Relaxed structures: I4/mmm Rb2HgO2(110) on P42/mnm TiO2(100)

2 cells of Rb2HgO2(110) on 6 of TiO2(100), with [1-10] along [001]; the film is strained by +2.3% and −3.5% in the plane and +1.1% along its normal. The learned potential PET-MAD placed the film on the substrate, for up to three pairs of terminations. DFT then relaxed up to 6 Å on each side of the interface, with the rest of the substrate held and the rest of the film rigid, and the same atoms of each slab alone.

The interface (14 Hg, 124 O, 28 Rb and 48 Ti atoms), relaxed in r2SCAN+rVV10:
214
Lattice="5.9148 0 0 0 13.7624 0 0 0 51.84" pbc="T T F"
O 2.956 1.715 6.809
O 5.913 1.715 6.809
O 2.956 6.302 6.809
O 5.913 6.302 6.809
O 2.956 10.89 6.809
O 5.913 10.89 6.809
Ti 1.475 2.211 7.784
Ti 4.433 2.211 7.784
Ti 1.475 6.798 7.784
Ti 4.433 6.798 7.784
Ti 1.475 11.386 7.784
Ti 4.433 11.386 7.784
O 0.003 3.413 8.566
O 2.96 3.413 8.566
O 0.003 8 8.566
O 2.96 8 8.566
O 0.003 12.588 8.566
O 2.96 12.588 8.566
O 1.48 1.005 9.153
O 4.437 1.005 9.153
O 1.48 5.592 9.153
O 4.437 5.592 9.153
O 1.48 10.18 9.153
O 4.437 10.18 9.153
Ti 2.948 4.555 10.026
Ti 5.905 4.555 10.026
Ti 2.948 9.142 10.026
Ti 5.905 9.142 10.026
Ti 2.948 13.73 10.026
Ti 5.905 13.73 10.026
O 1.478 3.74 10.921
O 4.436 3.74 10.921
O 1.478 8.327 10.921
O 4.436 8.327 10.921
O 1.478 12.915 10.921
O 4.436 12.915 10.921
O 0.001 1.45 11.435
O 2.958 1.45 11.435
O 0.001 6.037 11.435
O 2.958 6.037 11.435
O 0.001 10.625 11.435
O 2.958 10.625 11.435
Ti 1.479 2.294 12.34
Ti 4.436 2.294 12.34
Ti 1.479 6.881 12.34
Ti 4.436 6.881 12.34
Ti 1.479 11.469 12.34
Ti 4.436 11.469 12.34
O 0 3.192 13.238
O 2.957 3.192 13.238
O 0 7.779 13.238
O 2.957 7.779 13.238
O 0 12.367 13.238
O 2.957 12.367 13.238
O 1.479 0.898 13.735
O 4.436 0.898 13.735
O 1.479 5.485 13.735
O 4.436 5.485 13.735
O 1.479 10.073 13.735
O 4.436 10.073 13.735
Ti 0 0 14.633
Ti 2.957 0 14.633
Ti 0 4.588 14.633
Ti 2.957 4.588 14.633
Ti 0 9.175 14.633
Ti 2.957 9.175 14.633
O 1.479 3.689 15.531
O 4.436 3.689 15.531
O 1.479 8.277 15.531
O 4.436 8.277 15.531
O 1.479 12.864 15.531
O 4.436 12.864 15.531
O 0 1.396 16.029
O 2.957 1.396 16.029
O 0 5.983 16.029
O 2.957 5.983 16.029
O 0 10.571 16.029
O 2.957 10.571 16.029
Ti 1.479 2.294 16.927
Ti 4.436 2.294 16.927
Ti 1.479 6.881 16.927
Ti 4.436 6.881 16.927
Ti 1.479 11.469 16.927
Ti 4.436 11.469 16.927
O 0 3.192 17.825
O 2.957 3.192 17.825
O 0 7.779 17.825
O 2.957 7.779 17.825
O 0 12.367 17.825
O 2.957 12.367 17.825
O 1.479 0.898 18.323
O 4.436 0.898 18.323
O 1.479 5.485 18.323
O 4.436 5.485 18.323
O 1.479 10.073 18.323
O 4.436 10.073 18.323
Ti 0 0 19.221
Ti 2.957 0 19.221
Ti 0 4.588 19.221
Ti 2.957 4.588 19.221
Ti 0 9.175 19.221
Ti 2.957 9.175 19.221
O 1.48 3.73 20.131
O 4.435 3.73 20.131
O 1.477 8.318 20.137
O 4.437 8.319 20.137
O 1.481 12.906 20.131
O 4.434 12.906 20.131
O 0 1.428 20.65
O 2.957 1.434 20.649
O 0 10.613 20.645
O 2.957 10.61 20.65
O 0 6.02 20.661
O 2.957 6.021 20.655
Ti 1.481 2.272 21.527
Ti 4.434 2.272 21.527
Ti 1.48 6.86 21.536
Ti 4.436 6.861 21.537
Ti 1.482 11.454 21.523
Ti 4.434 11.454 21.522
O -0.001 3.303 22.389
O 2.957 3.301 22.43
O 0 7.889 22.448
O 2.957 7.892 22.411
O 2.957 12.485 22.429
O 5.914 12.479 22.396
O 1.473 1.112 22.999
O 4.44 1.111 22.998
O 1.491 5.697 23.009
O 4.423 5.697 23.008
O 1.468 10.289 22.991
O 4.445 10.289 22.992
Ti 0.001 4.52 23.734
Ti 2.957 9.131 23.739
Ti 5.914 13.685 23.746
Ti 2.957 4.5 23.813
Ti 5.914 9.112 23.804
Ti 2.956 13.71 23.797
O 1.45 4.001 24.767
O 4.464 4.005 24.769
O 1.503 8.649 24.791
O 4.41 8.646 24.789
O 1.467 13.186 24.768
O 4.445 13.191 24.77
Rb 2.935 12.017 27.245
Rb 2.937 7.477 27.309
Rb 5.893 0.483 27.38
O 2.937 0.933 27.386
Hg 2.934 2.888 27.437
Rb 5.89 5.056 27.438
O 2.93 4.84 27.537
O 5.891 11.582 27.545
O 5.896 7.686 27.65
Hg 5.894 9.633 27.573
Rb 2.931 0.575 30.295
O 5.889 0.839 30.298
Hg 5.886 2.795 30.334
Rb 2.928 5.108 30.348
O 2.933 7.775 30.342
Hg 2.929 9.728 30.305
O 2.927 11.684 30.285
O 5.884 4.748 30.365
Rb 5.889 7.415 30.399
Rb 5.885 11.947 30.358
O 2.936 0.882 33.25
O 5.894 7.763 33.25
Rb 5.889 0.542 33.255
Hg 2.929 2.822 33.257
O 2.922 4.762 33.265
Rb 5.884 5.102 33.258
Rb 2.932 7.423 33.255
Hg 5.887 9.703 33.257
O 5.88 11.643 33.265
Rb 2.926 11.983 33.258
Rb 2.932 0.542 36.175
O 5.894 0.882 36.17
Hg 5.887 2.822 36.177
O 5.88 4.762 36.185
Rb 2.926 5.102 36.179
Rb 5.889 7.423 36.175
O 2.936 7.763 36.17
Hg 2.929 9.703 36.177
O 2.922 11.643 36.185
Rb 5.884 11.983 36.179
Rb 5.889 0.542 39.096
O 2.936 0.882 39.091
Hg 2.929 2.822 39.097
O 2.922 4.762 39.106
Rb 5.884 5.102 39.099
Rb 2.932 7.423 39.096
O 5.894 7.763 39.091
Hg 5.887 9.703 39.097
O 5.88 11.643 39.106
Rb 2.926 11.983 39.099
Rb 2.933 0.563 42.008
Hg 5.886 2.822 42.044
Rb 2.921 5.083 42.013
Rb 5.89 7.444 42.008
Hg 2.929 9.704 42.044
Rb 5.879 11.964 42.013
O 5.893 0.864 42.05
O 5.874 4.781 42.063
O 2.935 7.746 42.05
O 2.916 11.663 42.063
Rb 5.889 0.54 44.948
O 2.932 0.866 44.89
Hg 2.925 2.823 44.927
O 2.915 4.781 44.901
Rb 2.931 7.421 44.948
O 5.889 7.747 44.89
Hg 5.883 9.704 44.927
O 5.873 11.662 44.901
Rb 5.883 5.106 44.954
Rb 2.925 11.987 44.954

The strained slab of I4/mmm Rb2HgO2(110) alone (14 Hg, 28 O and 28 Rb atoms), relaxed in r2SCAN+rVV10:
70
Lattice="5.9148 0 0 0 13.7624 0 0 0 30.72" pbc="T T F"
Rb 5.878 0.538 6.59
O 2.919 0.864 6.643
Hg 2.918 2.821 6.614
O 2.914 4.779 6.646
Rb 5.875 5.106 6.59
Rb 2.922 7.419 6.58
O 5.878 7.746 6.637
Hg 5.877 9.703 6.61
O 5.872 11.661 6.642
Rb 2.918 11.986 6.58
Rb 2.923 0.566 9.53
O 5.882 0.863 9.486
Hg 5.879 2.822 9.498
O 5.87 4.781 9.486
Rb 2.918 5.08 9.535
Rb 5.882 7.447 9.528
O 2.926 7.745 9.48
Hg 2.924 9.703 9.492
O 2.914 11.662 9.48
Rb 5.877 11.959 9.533
Rb 5.884 0.541 12.441
O 2.931 0.881 12.436
Hg 2.924 2.821 12.443
Rb 5.879 5.101 12.444
Rb 2.927 7.422 12.441
O 5.889 7.763 12.436
Hg 5.881 9.702 12.443
Rb 2.921 11.982 12.444
O 2.917 4.761 12.451
O 5.875 11.642 12.451
Rb 2.927 0.541 15.361
O 5.889 0.881 15.356
Hg 5.881 2.821 15.363
O 5.875 4.761 15.371
Rb 2.921 5.101 15.365
Rb 5.884 7.422 15.361
O 2.931 7.763 15.356
Hg 2.924 9.702 15.363
O 2.917 11.642 15.371
Rb 5.879 11.982 15.365
Rb 5.884 0.541 18.282
O 2.931 0.881 18.277
Hg 2.924 2.821 18.284
O 2.917 4.761 18.292
Rb 5.879 5.101 18.285
Rb 2.927 7.422 18.282
O 5.889 7.763 18.277
Hg 5.881 9.702 18.284
O 5.875 11.642 18.292
Rb 2.921 11.982 18.285
Rb 2.928 0.562 21.194
O 5.888 0.864 21.236
Hg 5.881 2.822 21.23
O 5.869 4.781 21.249
Rb 2.916 5.082 21.199
Rb 5.885 7.443 21.194
O 2.93 7.745 21.236
Hg 2.924 9.703 21.23
O 2.911 11.662 21.249
Rb 5.873 11.963 21.199
Rb 5.884 0.539 24.134
O 2.927 0.865 24.076
Hg 2.92 2.822 24.113
O 2.91 4.78 24.087
Rb 5.878 5.105 24.14
Rb 2.926 7.421 24.134
O 5.884 7.746 24.076
Hg 5.878 9.704 24.113
O 5.867 11.662 24.087
Rb 2.92 11.986 24.14
